Relaxed structures: Fm-3m GeTe(110) on Pnma PrScO3(001)

2 cells of GeTe(110) on 1 of PrScO3(001), with [001] along [100]; the film is strained by −2.4% and −4.4% in the plane and +5.0% along its normal. The learned potential PET-MAD placed the film on the substrate, for up to three pairs of terminations. DFT then relaxed up to 6 Å on each side of the interface, with the rest of the substrate held and the rest of the film rigid, and the same atoms of each slab alone.

The interface (22 Ge, 42 O, 14 Pr, 14 Sc and 22 Te atoms), relaxed in r2SCAN+rVV10:
114
Lattice="5.8046 0 0 0 8.0379 0 0 0 56" pbc="T T F"
O 2.038 0.124 6.754
O 2.036 3.898 6.753
O 0.098 6.031 7.187
Pr 2.793 6.033 7.478
Pr 3.079 2.016 7.578
Sc 0.213 4.066 7.649
Sc 0.214 7.996 7.65
O 5.55 2.012 7.776
O 4.132 4.41 8.758
O 4.135 7.643 8.761
O 1.125 4.326 9.395
O 1.126 7.727 9.392
O 2.69 2.011 9.873
Pr 5.515 6.028 10.332
Sc 2.928 4.026 10.431
Sc 2.928 8.033 10.431
Pr 0.275 2.011 10.482
O 3.104 6.03 10.985
O 4.631 0.45 11.581
O 4.63 3.569 11.581
O 1.736 0.442 12.129
O 1.736 3.577 12.129
O 0.213 6.028 12.666
Sc 0 0 13.25
Pr 3.215 2.01 13.171
Sc 0 4.019 13.25
Pr 2.59 6.028 13.328
O 5.592 2.01 13.834
O 4.069 4.461 14.371
O 4.069 7.596 14.371
O 1.167 4.461 14.933
O 1.167 7.596 14.933
O 2.689 2.01 15.471
Pr 5.492 6.028 15.976
Sc 2.902 0 16.054
Pr 0.312 2.01 16.133
Sc 2.902 4.019 16.054
O 3.115 6.028 16.638
O 4.638 0.442 17.175
O 4.638 3.577 17.175
O 1.736 0.442 17.738
O 1.736 3.577 17.738
O 0.213 6.028 18.275
Pr 3.215 2.01 18.78
Sc 0 0 18.858
Sc 0 4.019 18.858
Pr 2.59 6.028 18.937
O 5.592 2.01 19.442
O 4.069 4.461 19.979
O 4.069 7.596 19.979
O 1.211 4.438 20.524
O 1.211 7.619 20.524
O 2.711 2.009 21.125
Pr 5.486 6.028 21.559
Sc 2.922 0.009 21.673
Pr 0.324 2.009 21.742
Sc 2.922 4.01 21.673
O 3.068 6.028 22.249
O 4.798 0.204 22.576
O 4.798 3.815 22.576
O 1.811 0.432 23.465
O 1.811 3.586 23.465
O 0.274 6.028 23.965
Sc 5.712 0.028 24.331
Sc 5.712 3.99 24.331
Pr 2.594 6.028 24.504
O 5.324 2.009 24.598
Pr 2.949 2.009 24.843
O 4.005 4.363 25.457
O 4.005 7.693 25.457
Te 1.236 0.041 27.184
Te 1.236 3.977 27.184
Ge 4.227 0.059 27.298
Ge 4.226 3.959 27.298
Te 4.178 6.028 29.197
Ge 1.332 6.028 29.484
Ge 1.293 2.009 29.551
Te 4.197 2.009 29.663
Te 1.353 4.054 31.574
Te 1.355 8.002 31.574
Ge 4.245 0.064 31.772
Ge 4.244 3.954 31.772
Te 4.266 2.009 33.787
Te 4.266 6.028 33.787
Ge 1.343 2.009 34.055
Ge 1.343 6.027 34.055
Te 1.363 -0.001 35.993
Te 1.363 4.018 35.993
Ge 4.246 4.018 36.261
Ge 4.246 8.037 36.261
Te 4.266 2.009 38.2
Te 4.266 6.028 38.2
Ge 1.343 2.009 38.467
Ge 1.343 6.027 38.467
Te 1.363 -0.001 40.406
Te 1.363 4.018 40.406
Ge 4.246 4.018 40.673
Ge 4.246 8.037 40.673
Te 4.266 2.009 42.612
Te 4.266 6.028 42.612
Ge 1.343 2.009 42.879
Ge 1.343 6.027 42.879
Te 1.375 0 44.821
Ge 4.133 0.002 44.799
Te 1.375 4.019 44.821
Ge 4.133 4.021 44.799
Te 4.268 2.009 47.003
Te 4.268 6.028 47.003
Ge 1.275 2.018 47.361
Ge 1.275 6.037 47.361
Ge 4.084 4.018 48.955
Ge 4.084 8.037 48.955
Te 1.387 0.005 49.276
Te 1.387 4.024 49.276

The strained slab of Fm-3m GeTe(110) alone (22 Ge and 22 Te atoms), relaxed in r2SCAN+rVV10:
44
Lattice="5.8046 0 0 0 8.0379 0 0 0 35.84" pbc="T T F"
Te 1.506 0 6.936
Te 1.505 4.019 6.936
Ge 4.214 0 7.209
Ge 4.213 4.019 7.209
Ge 1.375 2.01 8.966
Ge 1.376 6.029 8.966
Te 4.346 2.009 9.097
Te 4.347 6.028 9.097
Te 1.327 0 11.214
Te 1.327 4.019 11.214
Ge 4.098 4.018 11.472
Ge 4.098 8.037 11.472
Te 4.187 2.009 13.384
Te 4.187 6.027 13.384
Ge 1.265 2.008 13.651
Ge 1.265 6.027 13.651
Te 1.285 4.018 15.59
Te 1.285 8.037 15.59
Ge 4.167 4.018 15.858
Ge 4.167 8.037 15.858
Te 4.187 2.009 17.796
Te 4.187 6.027 17.796
Ge 1.265 2.008 18.064
Ge 1.265 6.027 18.064
Te 1.285 4.018 20.002
Te 1.285 8.037 20.002
Ge 4.167 4.018 20.27
Ge 4.167 8.037 20.27
Te 4.187 2.009 22.208
Te 4.187 6.027 22.208
Ge 1.265 2.008 22.476
Ge 1.265 6.027 22.476
Te 1.296 0 24.418
Ge 4.054 0.001 24.395
Te 1.296 4.019 24.418
Ge 4.054 4.02 24.395
Te 4.19 2.008 26.599
Te 4.19 6.027 26.599
Ge 1.196 2.018 26.958
Ge 1.196 6.037 26.958
Ge 4.006 4.017 28.552
Ge 4.006 8.036 28.552
Te 1.308 0.004 28.873
Te 1.308 4.023 28.873
